Relaxed structures from a DFT study of an ordered monolayer of the sulfonic acid C18H38O3S (R-SO3H → RSO3* + H*, R = octadecyl, H* on a surface anion) on bare monoclinic HfO2(001)

They can include metastable forms, forms that only their symmetry keeps from distorting, and reference structures, such as a clean host or a free molecule. Many lattices were held, and may come from another functional. Learned potentials proposed many of the starting structures, and made any amorphous part.

A slab (36 C, 76 H, 24 Hf, 54 O and 2 S atoms), relaxed in rev-vdW-DF2 with the first 18 atoms held:
192
Lattice="-10.179 5.1842 0 -5.0895 -5.1842 0 0 0 54" pbc="T T F"
O -11.226 -1.498 1
O -6.136 -1.498 1
O -11.226 3.686 1
O -13.978 1.035 1.263
O -8.889 1.035 1.263
O -3.799 1.035 1.263
Hf -12.462 -0.235 1.895
Hf -7.373 -0.235 1.895
Hf -2.283 -0.235 1.895
Hf -4.983 -2.785 2.099
Hf -10.072 2.399 2.099
Hf -4.983 2.399 2.099
O -8.629 -1.515 2.667
O -3.539 -1.515 2.667
O -8.629 3.67 2.667
O -6.546 -3.885 2.998
O -11.635 1.299 2.998
O -6.546 1.299 2.998
O -11.333 -1.211 3.573
O -6.241 -1.234 3.582
O -11.342 3.971 3.593
O -4.217 -3.59 3.998
O -9.319 1.614 4.005
O -4.206 1.589 3.979
Hf -7.701 -2.383 4.472
Hf -2.614 -2.386 4.475
Hf -7.709 2.817 4.452
Hf -5.437 -4.953 4.836
Hf -10.531 0.235 4.834
Hf -5.411 0.211 4.812
O -8.917 -0.974 5.261
O -3.853 -1.047 5.32
O -8.947 4.177 5.294
O -6.989 -3.884 5.739
O -6.978 1.304 5.715
O -12.095 1.308 5.756
O -11.675 -1.327 6.134
O -6.565 -1.34 6.204
O -1.483 -1.342 6.208
O -4.61 0.988 6.609
O -4.637 -4.199 6.708
O -9.758 0.971 6.711
Hf -13.217 -0.264 7.114
Hf -8.117 -0.229 7.092
Hf -3.012 -0.227 7.122
Hf -5.866 2.364 7.386
Hf -5.805 -2.78 7.534
Hf -10.964 2.383 7.533
O -9.34 -1.628 7.841
O -9.305 3.502 7.946
O -4.262 -1.528 8.044
O -7.403 1.312 8.319
O -7.355 -3.9 8.372
O -12.469 1.217 8.405
O -12.044 -1.321 8.792
O -7.017 -1.255 8.897
O -1.898 -1.241 8.882
O -4.983 1.499 9.142
O -4.987 -3.561 9.39
O -10.193 1.631 9.458
Hf -8.602 -2.431 9.698
Hf -8.438 2.597 9.752
Hf -3.443 -2.344 9.955
Hf -11.486 0.211 10.057
Hf -6.094 0.178 10.094
Hf -1.209 0.327 10.129
O -9.532 4.243 10.538
O -9.625 -0.821 10.57
O -4.769 -1.101 10.805
H -8.925 -0.091 10.801
O -7.799 0.941 10.842
O -7.582 -3.55 10.904
O -12.772 1.306 11.012
H -14.199 -0.494 11.305
O -7.123 3.485 11.445
O -2.059 -1.247 11.46
O -5.349 1.767 11.709
O -5.825 -4.726 12.41
S -6.208 2.741 12.458
S -1.6 -0.687 12.819
H -3.728 0.273 12.792
H -9.21 2.032 12.979
O -10.566 -1.479 13.238
H -7.113 0.696 13.157
H -3.678 -2.296 13.504
H -5.831 -1.19 13.649
C -3.127 -0.191 13.589
C -7.169 1.703 13.588
O -11.129 3.533 13.656
C -8.609 2.057 13.903
C -3.761 -1.446 14.206
H -11.179 1.021 14.164
H -2.87 0.57 14.342
H -8.695 3.075 14.315
H -8.92 0.002 14.502
H -6.533 1.747 14.491
C -5.231 -1.264 14.577
H -7.808 -2.392 14.794
H -5.519 -3.381 14.908
C -9.152 1.009 14.894
H -3.178 -1.73 15.1
H -5.374 -0.317 15.131
C -10.658 1.096 15.135
H -13.169 -0.011 15.171
C -5.738 -2.428 15.428
H -10.916 2.089 15.538
C -7.23 -2.34 15.74
H -10.903 -0.979 15.698
H -8.612 1.106 15.857
H -4.645 1.727 15.938
C -11.201 0.018 16.069
H -7.462 -1.348 16.172
C -12.725 0.086 16.183
H -10.214 4.194 16.241
H -2.322 0.759 16.338
H -5.165 -2.457 16.375
H -13.023 1.091 16.542
C -7.715 -3.424 16.704
H -7.947 3.202 16.741
C -4.137 1.795 16.922
C -13.318 -0.974 17.107
H -10.753 0.127 17.077
H -6.675 0.682 17.071
C -9.748 4.295 17.241
H -9.515 -2.404 17.332
H -2.135 -1.99 17.348
H -4.379 -0.3 17.423
H -15.117 0.117 17.608
H -7.2 -3.305 17.676
C -4.654 0.689 17.839
H -10.03 2.23 17.822
H -12.859 -0.882 18.111
C -6.165 0.752 18.053
H -8.711 -0.357 18.18
C -10.318 3.236 18.183
C -11.835 3.301 18.343
H -4.215 -3.006 18.495
H -6.439 1.744 18.461
H -6.421 -1.334 18.572
H -1.946 -0.881 18.713
H -4.142 0.755 18.819
H -12.091 1.23 18.912
C -6.701 -0.342 18.975
C -8.215 -0.275 19.167
H -9.846 3.344 19.18
H -10.77 -1.358 19.29
C -12.38 2.23 19.287
C -3.715 -2.899 19.479
H -8.491 0.723 19.559
H -6.26 -4.05 19.675
H -8.493 -2.355 19.709
H -4.003 -1.9 19.858
H -6.202 -0.266 19.961
H -14.124 0.212 20.047
C -8.766 -1.355 20.099
C -10.28 -1.272 20.28
H -11.888 2.335 20.275
C -4.233 -3.975 20.431
H -7.763 2.897 20.407
C -5.745 -3.934 20.649
H -10.549 -0.267 20.661
H -5.512 1.843 20.829
H -3.185 0.13 20.9
H -6.037 -2.938 21.03
H -8.272 -1.274 21.088
H -0.854 -0.823 21.215
C -5.761 2.849 21.218
H -13.903 1.313 21.409
H -9.842 1.922 21.45
C -7.274 2.966 21.399
C -1.142 0.168 21.612
H -12.607 -1.209 21.785
C -2.648 0.19 21.867
H -7.609 0.901 21.96
H -5.182 -0.988 22.065
H -10.354 -2.262 22.205
H -2.827 -1.914 22.314
H -2.936 1.162 22.313
C -7.873 1.911 22.329
C -9.393 2.023 22.456
H -0.606 0.276 22.576
C -3.119 -0.951 22.771
H -9.652 3.04 22.803
C -4.628 -0.934 23.017
H -9.758 -0.037 23.08
H -7.411 2 23.332
C -10.006 0.989 23.399
H -11.104 1.073 23.434
H -4.939 -0.008 23.526
H -4.95 -1.786 23.638
H -2.58 -0.899 23.735
H -9.628 1.118 24.426
